Relaxed structures: Pm-3m BaZrO3(100) on I-4 ZnGa2Te4(100)

4 cells of BaZrO3(100) on 1 of ZnGa2Te4(100), with [011] along [010]; the film is strained by +0.8% and −0.4% in the plane and +0.1% along its normal. The learned potential PET-MAD placed the film on the substrate, for up to three pairs of terminations. DFT then relaxed up to 6 Å on each side of the interface, with the rest of the substrate held and the rest of the film rigid, and the same atoms of each slab alone.

The interface (20 Ba, 16 Ga, 60 O, 32 Te, 8 Zn and 20 Zr atoms), relaxed in r2SCAN+rVV10:
156
Lattice="5.9775 0 0 0 11.8225 0 0 0 60.48" pbc="T T F"
Te 4.536 7.309 7.282
Te 1.435 10.416 7.37
Ga 5.94 8.798 8.788
Zn 3.367 6.391 9.305
Ga 2.614 11.374 9.372
Te 1.415 1.615 10.375
Te 4.578 4.334 10.396
Te 1.5 7.566 10.636
Te 4.485 10.184 10.633
Zn 0.006 0.038 12.018
Ga 3.004 2.971 12.015
Ga 0.007 5.898 12.007
Te 4.397 7.489 13.406
Te 1.596 10.245 13.422
Te 4.569 1.577 13.609
Te 1.393 4.334 13.593
Ga 2.989 0 15.002
Zn 2.989 5.911 15.002
Ga 0 8.867 15.002
Te 1.409 1.577 16.395
Te 4.585 4.334 16.41
Te 1.58 7.489 16.598
Te 4.381 10.245 16.582
Zn 0 0 17.991
Ga 2.989 2.956 17.991
Ga 0 5.911 17.991
Te 4.397 7.489 19.383
Te 1.596 10.245 19.399
Te 4.569 1.577 19.587
Te 1.393 4.334 19.571
Ga 2.989 0 20.979
Zn 2.989 5.911 20.979
Ga 0 8.867 20.979
Te 1.409 1.577 22.372
Te 4.585 4.334 22.388
Te 1.58 7.489 22.576
Te 4.381 10.245 22.56
Zn 0 0 23.968
Ga 2.989 2.956 23.968
Ga 0 5.911 23.968
Te 4.397 7.489 25.361
Te 1.596 10.245 25.377
Te 1.393 4.334 25.548
Te 4.569 1.577 25.564
Zn 2.988 5.949 26.965
Ga 0.003 8.858 26.961
Ga 2.982 11.807 26.957
Te 1.526 1.651 28.35
Te 4.478 4.296 28.388
Te 1.564 7.502 28.617
Te 4.39 10.229 28.565
Zn 5.662 0.422 29.639
Ga 0.472 5.346 29.637
Ga 3.128 2.797 30.2
Te 4.545 1.291 31.731
Te 1.623 4.353 31.693
O 2.385 3.495 34.346
O 5.591 0.334 34.389
O 5.537 6.387 34.403
O 2.301 9.35 34.411
Ba 2.345 0.454 34.495
Ba 5.427 3.531 34.503
Ba 2.425 6.475 34.527
Ba 5.488 9.377 34.509
Zr 5.42 0.491 36.425
O 1.029 1.884 36.447
O 4.02 2.053 36.365
Zr 2.435 3.452 36.414
O 3.852 5.011 36.43
Zr 5.439 6.412 36.434
O 4.033 7.978 36.42
Zr 2.44 9.367 36.444
O 3.832 10.935 36.43
O 0.864 4.832 36.503
O 1.046 7.784 36.525
O 0.849 10.736 36.548
O 2.475 3.423 38.55
Ba 2.438 0.486 38.591
O 5.407 0.508 38.559
Ba 5.427 3.444 38.588
Ba 2.448 6.397 38.596
O 5.405 6.393 38.573
O 2.48 9.348 38.577
Ba 5.432 9.35 38.599
Zr 5.433 0.485 40.654
O 0.95 1.962 40.654
O 3.938 1.962 40.654
Zr 2.444 3.44 40.654
O 0.95 4.918 40.654
O 3.938 4.918 40.654
Zr 5.433 6.396 40.654
O 0.95 7.874 40.654
O 3.938 7.874 40.654
Zr 2.444 9.351 40.654
O 0.95 10.829 40.654
O 3.938 10.829 40.654
Ba 2.444 0.485 42.754
O 5.433 0.485 42.754
O 2.444 3.44 42.754
Ba 5.433 3.44 42.754
Ba 2.444 6.396 42.754
O 5.433 6.396 42.754
O 2.444 9.351 42.754
Ba 5.433 9.351 42.754
Zr 5.433 0.485 44.854
O 0.95 1.962 44.854
O 3.938 1.962 44.854
Zr 2.444 3.44 44.854
O 0.95 4.918 44.854
O 3.938 4.918 44.854
Zr 5.433 6.396 44.854
O 0.95 7.874 44.854
O 3.938 7.874 44.854
Zr 2.444 9.351 44.854
O 0.95 10.829 44.854
O 3.938 10.829 44.854
Ba 2.444 0.485 46.954
O 5.433 0.485 46.954
O 2.444 3.44 46.954
Ba 5.433 3.44 46.954
Ba 2.444 6.396 46.954
O 5.433 6.396 46.954
O 2.444 9.351 46.954
Ba 5.433 9.351 46.954
Zr 5.429 0.483 49.026
O 0.952 1.96 49.036
O 3.938 1.96 49.034
Zr 2.44 3.439 49.026
O 0.95 4.916 49.034
O 3.941 4.915 49.036
Zr 5.429 6.395 49.026
O 0.952 7.871 49.036
O 3.938 7.872 49.034
Zr 2.44 9.35 49.026
O 0.95 10.827 49.034
O 3.941 10.827 49.036
O 5.437 0.482 51.145
O 2.448 3.438 51.145
O 5.437 6.393 51.145
O 2.448 9.349 51.145
Ba 2.443 0.485 51.222
Ba 5.432 3.441 51.222
Ba 2.443 6.397 51.222
Ba 5.432 9.352 51.222
Zr 5.432 0.483 53.125
Zr 2.443 3.439 53.125
Zr 5.432 6.395 53.125
Zr 2.443 9.35 53.125
O 0.953 1.958 53.153
O 3.941 1.959 53.15
O 0.952 4.915 53.15
O 3.941 4.914 53.153
O 0.953 7.869 53.153
O 3.941 7.87 53.15
O 0.952 10.826 53.15
O 3.941 10.825 53.153

The strained slab of Pm-3m BaZrO3(100) alone (20 Ba, 60 O and 20 Zr atoms), relaxed in r2SCAN+rVV10:
100
Lattice="5.9775 0 0 0 11.8225 0 0 0 32" pbc="T T F"
O 5.599 0.424 6.62
O 2.312 3.412 6.619
O 5.599 6.337 6.62
O 2.311 9.323 6.619
Ba 2.398 0.494 6.746
Ba 5.516 3.461 6.746
Ba 2.396 6.409 6.746
Ba 5.516 9.375 6.746
O 4.082 2.073 8.617
O 3.829 5.029 8.63
O 4.082 7.985 8.618
O 3.828 10.941 8.629
Zr 5.449 0.475 8.654
O 1.093 1.818 8.733
Zr 2.462 3.431 8.653
O 0.839 4.773 8.747
Zr 5.449 6.386 8.653
O 1.094 7.728 8.733
Zr 2.462 9.341 8.653
O 0.84 10.684 8.747
Ba 2.459 0.462 10.829
O 5.415 0.47 10.794
O 2.496 3.418 10.794
Ba 5.449 3.418 10.83
Ba 2.459 6.373 10.83
O 5.415 6.382 10.794
O 2.497 9.329 10.794
Ba 5.448 9.329 10.831
Zr 5.449 0.463 12.886
O 0.965 1.941 12.886
O 3.954 1.941 12.886
Zr 2.46 3.419 12.886
O 0.965 4.897 12.886
O 3.954 4.897 12.886
Zr 5.449 6.375 12.886
O 0.965 7.852 12.886
O 3.954 7.852 12.886
Zr 2.46 9.33 12.886
O 0.965 10.808 12.886
O 3.954 10.808 12.886
Ba 2.46 0.463 14.986
O 5.449 0.463 14.986
O 2.46 3.419 14.986
Ba 5.449 3.419 14.986
Ba 2.46 6.375 14.986
O 5.449 6.375 14.986
O 2.46 9.33 14.986
Ba 5.449 9.33 14.986
Zr 5.449 0.463 17.086
O 0.965 1.941 17.086
O 3.954 1.941 17.086
Zr 2.46 3.419 17.086
O 0.965 4.897 17.086
O 3.954 4.897 17.086
Zr 5.449 6.375 17.086
O 0.965 7.852 17.086
O 3.954 7.852 17.086
Zr 2.46 9.33 17.086
O 0.965 10.808 17.086
O 3.954 10.808 17.086
Ba 2.46 0.463 19.186
O 5.449 0.463 19.186
O 2.46 3.419 19.186
Ba 5.449 3.419 19.186
Ba 2.46 6.375 19.186
O 5.449 6.375 19.186
O 2.46 9.33 19.186
Ba 5.449 9.33 19.186
Zr 5.445 0.462 21.258
O 0.968 1.938 21.267
O 3.954 1.939 21.266
Zr 2.456 3.418 21.258
O 0.965 4.894 21.266
O 3.957 4.894 21.267
Zr 5.445 6.373 21.258
O 0.968 7.85 21.267
O 3.954 7.85 21.266
Zr 2.456 9.329 21.258
O 0.965 10.806 21.266
O 3.957 10.805 21.267
O 5.452 0.461 23.377
O 2.464 3.416 23.377
O 5.452 6.372 23.377
O 2.464 9.328 23.377
Ba 2.459 0.464 23.453
Ba 5.448 3.42 23.453
Ba 2.459 6.375 23.453
Ba 5.448 9.331 23.453
Zr 5.448 0.462 25.357
O 0.968 1.937 25.385
O 3.956 1.938 25.382
Zr 2.459 3.418 25.357
O 0.968 4.894 25.382
O 3.957 4.892 25.385
Zr 5.448 6.373 25.357
O 0.968 7.848 25.385
O 3.956 7.849 25.382
Zr 2.459 9.329 25.357
O 0.968 10.805 25.382
O 3.957 10.804 25.385

The interface (20 Ba, 16 Ga, 60 O, 32 Te, 8 Zn and 20 Zr atoms), relaxed in r2SCAN+rVV10:
156
Lattice="5.9775 0 0 0 11.8225 0 0 0 60.48" pbc="T T F"
Te 4.536 7.309 7.348
Te 1.435 10.416 7.435
Ga 5.94 8.798 8.854
Zn 3.367 6.391 9.37
Ga 2.614 11.374 9.437
Te 1.415 1.615 10.44
Te 4.578 4.334 10.461
Te 1.5 7.566 10.702
Te 4.485 10.184 10.698
Zn 0.006 0.038 12.084
Ga 3.004 2.971 12.08
Ga 0.007 5.898 12.073
Te 4.397 7.489 13.471
Te 1.596 10.245 13.487
Te 4.569 1.577 13.675
Te 1.393 4.334 13.659
Ga 2.989 0 15.068
Zn 2.989 5.911 15.068
Ga 0 8.867 15.068
Te 1.409 1.577 16.46
Te 4.585 4.334 16.476
Te 4.381 10.245 16.648
Te 1.58 7.489 16.664
Zn 0 0 18.056
Ga 2.989 2.956 18.056
Ga 0 5.911 18.056
Te 4.397 7.489 19.449
Te 1.596 10.245 19.465
Te 1.393 4.334 19.636
Te 4.569 1.577 19.652
Ga 2.989 0 21.045
Zn 2.989 5.911 21.045
Ga 0 8.867 21.045
Te 1.409 1.577 22.438
Te 4.585 4.334 22.454
Te 1.58 7.489 22.641
Te 4.381 10.245 22.625
Zn 0 0 24.034
Ga 2.989 2.956 24.034
Ga 0 5.911 24.034
Te 4.397 7.489 25.426
Te 1.596 10.245 25.442
Te 4.569 1.577 25.63
Te 1.393 4.334 25.614
Zn 2.969 5.969 27.017
Ga 5.971 8.871 27.018
Ga 2.98 11.808 27.027
Te 1.5 1.654 28.392
Te 4.434 4.303 28.43
Te 4.379 10.221 28.627
Te 1.562 7.529 28.674
Ga 0.429 5.386 29.625
Zn 5.598 0.463 29.662
Ga 2.992 2.918 30.251
Te 4.443 1.389 31.703
Te 1.471 4.461 31.755
O 1.461 1.446 34.344
O 4.459 4.394 34.343
O 1.466 10.305 34.349
Zr 5.923 2.897 34.402
Zr 2.997 5.911 34.402
O 1.47 7.352 34.383
O 4.469 7.36 34.362
Zr 5.957 8.845 34.416
O 4.459 10.32 34.384
Zr 2.936 11.771 34.408
O 1.483 4.395 34.474
O 4.446 1.439 34.65
Ba 2.944 2.929 36.338
Ba 5.968 5.869 36.322
Ba 2.963 8.839 36.335
O 0.012 2.963 36.4
O 3.002 5.897 36.388
O 5.958 8.842 36.388
O 2.871 11.726 36.399
Ba 5.942 11.788 36.352
O 1.465 1.446 38.513
O 4.454 1.441 38.479
Zr 5.949 2.927 38.506
O 1.466 4.412 38.513
O 4.453 4.401 38.511
Zr 2.965 5.88 38.514
O 1.467 7.357 38.49
O 4.455 7.362 38.514
Zr 5.951 8.833 38.521
O 1.465 10.303 38.54
O 4.456 10.313 38.493
Zr 2.954 11.788 38.511
Ba 2.96 2.924 40.588
O 5.949 2.924 40.588
O 2.96 5.879 40.588
Ba 5.949 5.879 40.588
Ba 2.96 8.835 40.588
O 5.949 8.835 40.588
O 2.96 11.791 40.588
Ba 5.949 11.791 40.588
O 1.466 1.446 42.688
O 4.454 1.446 42.688
Zr 5.949 2.924 42.688
O 1.466 4.402 42.688
O 4.454 4.402 42.688
Zr 2.96 5.879 42.688
O 1.466 7.357 42.688
O 4.454 7.357 42.688
Zr 5.949 8.835 42.688
O 1.466 10.313 42.688
O 4.454 10.313 42.688
Zr 2.96 11.791 42.688
Ba 2.96 2.924 44.787
O 5.949 2.924 44.787
O 2.96 5.879 44.787
Ba 5.949 5.879 44.787
Ba 2.96 8.835 44.787
O 5.949 8.835 44.787
O 2.96 11.791 44.787
Ba 5.949 11.791 44.787
O 1.466 1.446 46.887
O 4.454 1.446 46.887
Zr 5.949 2.924 46.887
O 1.466 4.402 46.887
O 4.454 4.402 46.887
Zr 2.96 5.879 46.887
O 1.466 7.357 46.887
O 4.454 7.357 46.887
Zr 5.949 8.835 46.887
O 1.466 10.313 46.887
O 4.454 10.313 46.887
Zr 2.96 11.791 46.887
Ba 2.963 2.925 48.95
Ba 5.952 5.881 48.95
Ba 2.963 8.836 48.95
Ba 5.952 11.792 48.95
O 5.949 2.921 48.973
O 2.96 5.877 48.973
O 5.949 8.833 48.973
O 2.96 11.788 48.973
O 1.462 1.442 51.096
O 4.454 1.444 51.097
Zr 5.952 2.924 51.124
O 1.466 4.4 51.097
O 4.451 4.397 51.096
Zr 2.963 5.88 51.124
O 1.462 7.353 51.096
O 4.454 7.355 51.097
Zr 5.952 8.836 51.124
O 1.466 10.311 51.097
O 4.451 10.308 51.096
Zr 2.963 11.791 51.124
Ba 2.97 2.93 53.008
Ba 5.959 5.886 53.008
Ba 2.97 8.841 53.008
Ba 5.959 11.797 53.008
O 5.942 2.916 53.162
O 2.954 5.871 53.162
O 5.942 8.827 53.162
O 2.954 11.783 53.162

The strained slab of Pm-3m BaZrO3(100) alone (20 Ba, 60 O and 20 Zr atoms), relaxed in r2SCAN+rVV10:
100
Lattice="5.9775 0 0 0 11.8225 0 0 0 32" pbc="T T F"
O 1.456 1.448 6.616
O 4.446 1.448 6.613
Zr 5.937 2.928 6.642
O 1.457 4.403 6.613
O 4.445 4.404 6.616
Zr 2.948 5.884 6.642
O 1.456 7.359 6.616
O 4.446 7.359 6.613
Zr 5.937 8.839 6.642
O 1.457 10.314 6.613
O 4.445 10.315 6.616
Zr 2.948 11.795 6.642
Ba 2.95 2.931 8.545
Ba 5.939 5.886 8.545
Ba 2.95 8.842 8.545
Ba 5.939 11.798 8.545
O 5.94 2.926 8.621
O 2.951 5.882 8.621
O 5.94 8.838 8.621
O 2.951 11.793 8.621
O 1.452 1.448 10.732
O 4.444 1.448 10.73
Zr 5.936 2.929 10.74
O 1.455 4.404 10.73
O 4.44 4.404 10.732
Zr 2.947 5.884 10.74
O 1.452 7.359 10.732
O 4.444 7.36 10.73
Zr 5.936 8.84 10.74
O 1.455 10.315 10.73
O 4.44 10.315 10.732
Zr 2.947 11.795 10.74
Ba 2.949 2.929 12.812
O 5.938 2.929 12.812
O 2.949 5.885 12.812
Ba 5.938 5.885 12.812
Ba 2.949 8.841 12.812
O 5.938 8.841 12.812
O 2.949 11.796 12.812
Ba 5.938 11.796 12.812
O 1.454 1.451 14.912
O 4.443 1.451 14.912
Zr 5.938 2.929 14.912
O 1.454 4.407 14.912
O 4.443 4.407 14.912
Zr 2.949 5.885 14.912
O 1.454 7.363 14.912
O 4.443 7.363 14.912
Zr 5.938 8.841 14.912
O 1.454 10.318 14.912
O 4.443 10.318 14.912
Zr 2.949 11.796 14.912
Ba 2.949 2.929 17.012
O 5.938 2.929 17.012
O 2.949 5.885 17.012
Ba 5.938 5.885 17.012
Ba 2.949 8.841 17.012
O 5.938 8.841 17.012
O 2.949 11.796 17.012
Ba 5.938 11.796 17.012
O 1.454 1.451 19.112
O 4.443 1.451 19.112
Zr 5.938 2.929 19.112
O 1.454 4.407 19.112
O 4.443 4.407 19.112
Zr 2.949 5.885 19.112
O 1.454 7.363 19.112
O 4.443 7.363 19.112
Zr 5.938 8.841 19.112
O 1.454 10.318 19.112
O 4.443 10.318 19.112
Zr 2.949 11.796 19.112
Ba 2.952 2.931 21.174
O 5.938 2.927 21.198
O 2.949 5.883 21.198
Ba 5.941 5.886 21.174
Ba 2.952 8.842 21.174
O 5.938 8.838 21.198
O 2.949 11.794 21.198
Ba 5.941 11.798 21.174
O 1.451 1.447 23.32
O 4.443 1.45 23.322
Zr 5.94 2.93 23.348
O 1.454 4.405 23.322
O 4.44 4.403 23.32
Zr 2.951 5.886 23.348
O 1.451 7.358 23.32
O 4.443 7.361 23.322
Zr 5.94 8.841 23.348
O 1.454 10.316 23.322
O 4.44 10.314 23.32
Zr 2.951 11.797 23.348
Ba 2.959 2.936 25.233
Ba 5.948 5.891 25.233
Ba 2.959 8.847 25.233
Ba 5.948 11.803 25.233
O 5.931 2.921 25.387
O 2.942 5.877 25.387
O 5.931 8.832 25.387
O 2.942 11.788 25.387
